Relaxed structures: P-1 Te3SeO8(001) on P42/mnm SnO2(100)

2 cells of Te3SeO8(001) on 4 of SnO2(100), with [100] along [010]; the film is strained by −0.7% and −1.5% in the plane and +0.2% along its normal. The learned potential PET-MAD placed the film on the substrate, for up to three pairs of terminations. DFT then relaxed up to 6 Å on each side of the interface, with the rest of the substrate held and the rest of the film rigid, and the same atoms of each slab alone.

The interface (128 O, 8 Se, 32 Sn and 24 Te atoms), relaxed in r2SCAN+rVV10:
192
Lattice="0 4.7519 0 -12.8193 0 0 0 0 56" pbc="T T F"
O -9.615 1.725 7.333
O -6.411 1.725 7.333
O -3.206 1.725 7.333
O -0.001 1.725 7.333
Sn -11.218 2.321 8.368
Sn -8.013 2.321 8.368
Sn -4.808 2.321 8.368
Sn -1.603 2.321 8.368
O -9.614 3.425 9.227
O -6.41 3.425 9.227
O -3.205 3.425 9.227
O 0 3.425 9.227
O -11.218 0.973 9.885
O -8.013 0.973 9.885
O -4.809 0.973 9.885
O -1.604 0.973 9.885
Sn -9.616 0.005 10.769
Sn -6.411 0.005 10.769
Sn -3.206 0.005 10.769
Sn -0.001 0.005 10.769
O -11.218 3.822 11.677
O -8.013 3.822 11.677
O -4.809 3.822 11.677
O -1.604 3.822 11.677
O -9.614 1.451 12.229
O -6.41 1.451 12.229
O -3.205 1.451 12.229
O 0 1.451 12.229
Sn -11.217 2.376 13.141
Sn -8.012 2.376 13.141
Sn -4.807 2.376 13.141
Sn -1.602 2.376 13.141
O -9.614 3.3 14.065
O -6.41 3.3 14.065
O -3.205 3.3 14.065
O 0 3.3 14.065
O -11.217 0.923 14.594
O -8.012 0.923 14.594
O -4.807 0.923 14.594
O -1.602 0.923 14.594
Sn -9.614 0 15.517
Sn -6.41 0 15.517
Sn -3.205 0 15.517
Sn 0 0 15.517
O -11.217 3.828 16.441
O -8.012 3.828 16.441
O -4.807 3.828 16.441
O -1.602 3.828 16.441
O -9.614 1.452 16.97
O -6.41 1.452 16.97
O -3.205 1.452 16.97
O 0 1.452 16.97
Sn -11.217 2.376 17.893
Sn -8.012 2.376 17.893
Sn -4.807 2.376 17.893
Sn -1.602 2.376 17.893
O -9.614 3.3 18.817
O -6.41 3.3 18.817
O -3.205 3.3 18.817
O 0 3.3 18.817
O -11.217 0.923 19.346
O -8.012 0.923 19.346
O -4.807 0.923 19.346
O -1.602 0.923 19.346
Sn -9.614 0 20.269
Sn -6.41 0 20.269
Sn -3.205 0 20.269
Sn 0 0 20.269
O -11.216 3.819 21.189
O -8.017 3.813 21.173
O -4.803 3.816 21.162
O -1.604 3.822 21.156
O -12.788 1.44 21.74
O -3.211 1.424 21.727
O -9.623 1.442 21.764
O -6.429 1.419 21.753
Sn -4.817 2.373 22.604
Sn -1.588 2.371 22.58
Sn -11.195 2.41 22.703
Sn -8.041 2.39 22.671
O -6.403 3.365 23.45
O -3.192 3.344 23.463
O -0.036 3.369 23.491
O -9.602 3.4 23.586
O -1.601 1.052 24.118
O -8.009 1.06 24.237
O -4.806 1.075 24.184
O -11.226 1.093 24.274
Sn -3.192 4.715 24.919
Sn -6.423 4.674 24.96
Sn -0.006 4.697 25
Sn -9.6 4.745 25.23
O -11.285 3.89 25.944
O -4.793 3.937 25.877
O -7.91 3.931 26.034
O -1.639 4.219 26.093
O -9.517 1.032 27.118
Se -10.788 1.908 27.885
O -3.211 2.614 27.999
Se -4.032 4.09 28.187
O -11.795 0.671 28.595
O -5.55 3.444 28.73
O -7 1.101 29.174
Te -1.62 1.727 29.204
O -9.954 2.499 29.228
O -0.554 3.308 29.179
Te -7.942 4.217 29.163
O -3.408 4.698 29.679
Te -5.667 2.016 30.427
Te -12.067 4.278 30.374
O -9.178 0.02 30.536
O -0.625 0.812 30.683
O -2.704 2.268 30.7
O -7.126 3.269 30.683
Te -9.376 1.501 31.834
Te -2.911 3.878 31.811
O -11.193 0.962 31.873
O -4.797 3.358 31.867
O -6.607 1.102 31.956
O -0.209 3.426 31.971
O -8.795 0.401 33.286
O -4.233 0.518 33.339
O -2.385 2.777 33.286
O -10.642 2.894 33.339
Te -12.492 2.325 33.421
Te -6.082 4.701 33.421
O -1.952 0.608 34.519
O -8.362 2.984 34.519
O -6.215 1.544 34.606
O -12.625 3.92 34.606
Te -3.346 1.862 34.818
Te -9.755 4.238 34.818
O -11.825 1.449 35.74
O -5.416 3.825 35.74
O -8.45 0.482 36.026
Te -7.377 2.067 36.044
O -2.041 2.858 36.026
Te -0.967 4.443 36.044
O -3.538 0.645 36.682
O -9.948 3.021 36.682
Se -11.32 2.139 37.216
Se -4.91 4.515 37.216
O -6.061 1.016 37.444
O -12.47 3.393 37.444
O -1.246 0.673 38.992
O -7.655 3.049 38.992
Se -2.389 1.936 39.211
Se -8.798 4.312 39.211
O -3.76 1.056 39.748
O -10.169 3.432 39.748
O -11.667 1.226 40.409
Te -6.327 2.013 40.392
O -5.257 3.601 40.409
Te -12.736 4.389 40.392
O -8.299 0.244 40.69
O -1.889 2.62 40.69
Te -10.361 2.217 41.618
Te -3.952 4.593 41.618
O -1.083 0.151 41.832
O -7.492 2.527 41.832
O -5.341 1.099 41.916
O -11.751 3.475 41.916
Te -1.212 1.748 43.018
Te -7.622 4.124 43.018
O -3.059 1.17 43.102
O -9.468 3.546 43.102
O -11.308 1.302 43.153
O -4.898 3.678 43.153
O -0.649 0.612 44.461
O -7.058 2.988 44.461
Te -10.755 0.189 44.616
O -8.903 0.701 44.56
Te -4.345 2.565 44.616
O -2.494 3.077 44.56
O -6.617 0.832 45.745
O -0.208 3.208 45.745
O -10.921 1.734 45.85
O -4.511 4.11 45.85
Te -8.01 2.121 46.03
Te -1.6 4.497 46.03
O -3.724 1.606 47.016
O -10.134 3.982 47.016
O -0.32 0.695 47.279
Te -12.078 2.28 47.296
O -6.73 3.071 47.279
Te -5.669 4.656 47.296
O -8.235 0.896 47.869
O -1.825 3.272 47.869
Se -9.593 0.004 48.425
Se -3.183 2.38 48.425
O -10.752 1.228 48.676
O -4.342 3.604 48.676

The strained slab of P-1 Te3SeO8(001) alone (64 O, 8 Se and 24 Te atoms), relaxed in r2SCAN+rVV10:
96
Lattice="0 4.7519 0 -12.8193 0 0 0 0 34.56" pbc="T T F"
O -9.4 0.471 6.854
O -2.991 2.847 6.853
Se -10.546 1.716 7.071
Se -4.136 4.092 7.071
O -11.915 0.854 7.64
O -5.504 3.23 7.639
O -7.024 1.041 8.249
Te -1.658 1.825 8.222
O -0.615 3.417 8.249
Te -8.067 4.201 8.222
O -3.594 0.124 8.475
O -10.004 2.499 8.475
Te -5.733 1.983 9.467
Te -12.143 4.36 9.468
O -2.808 2.362 9.668
O -9.216 4.738 9.668
O -0.693 0.904 9.758
O -7.102 3.28 9.758
Te -9.399 1.525 10.894
Te -2.99 3.901 10.894
O -11.236 0.999 10.968
O -6.655 1.107 11.034
O -4.827 3.375 10.968
O -0.246 3.483 11.035
O -8.822 0.433 12.349
O -2.412 2.809 12.349
O -4.26 0.55 12.401
O -10.669 2.926 12.401
Te -12.519 2.357 12.484
Te -6.109 4.733 12.484
O -1.979 0.64 13.582
O -8.389 3.016 13.582
O -6.242 1.575 13.668
O -12.652 3.951 13.668
Te -3.373 1.893 13.88
Te -9.783 4.269 13.88
O -11.852 1.481 14.803
O -5.443 3.857 14.803
O -8.478 0.514 15.089
Te -7.404 2.099 15.106
O -2.068 2.89 15.089
Te -0.994 4.475 15.106
O -3.565 0.676 15.745
O -9.975 3.053 15.745
Se -11.347 2.171 16.278
Se -4.937 4.547 16.278
O -6.088 1.048 16.507
O -12.497 3.424 16.507
O -1.273 0.704 18.054
O -7.682 3.08 18.054
Se -2.416 1.968 18.274
Se -8.825 4.344 18.274
O -3.787 1.087 18.81
O -10.196 3.463 18.81
O -11.694 1.257 19.471
Te -6.354 2.045 19.454
O -5.284 3.633 19.471
Te -12.764 4.421 19.454
O -8.326 0.276 19.753
O -1.916 2.652 19.753
Te -10.389 2.249 20.681
Te -3.979 4.625 20.681
O -1.11 0.183 20.894
O -7.519 2.559 20.894
O -5.368 1.131 20.979
O -11.778 3.507 20.979
Te -1.24 1.78 22.08
Te -7.649 4.155 22.08
O -3.086 1.202 22.164
O -11.335 1.334 22.215
O -9.495 3.578 22.164
O -4.925 3.71 22.215
O -0.676 0.644 23.524
O -7.085 3.02 23.524
O -8.93 0.733 23.622
O -2.521 3.109 23.622
Te -10.782 0.221 23.679
Te -4.372 2.597 23.679
O -6.644 0.864 24.807
O -0.235 3.24 24.807
O -10.948 1.765 24.913
O -4.539 4.141 24.913
Te -8.037 2.153 25.092
Te -1.627 4.529 25.092
O -3.751 1.637 26.079
O -10.161 4.013 26.079
O -0.347 0.726 26.341
O -6.757 3.102 26.341
Te -12.105 2.312 26.358
Te -5.696 4.688 26.358
O -8.262 0.927 26.931
O -1.852 3.303 26.931
Se -9.62 0.035 27.487
Se -3.21 2.411 27.487
O -10.779 1.26 27.738
O -4.369 3.636 27.738
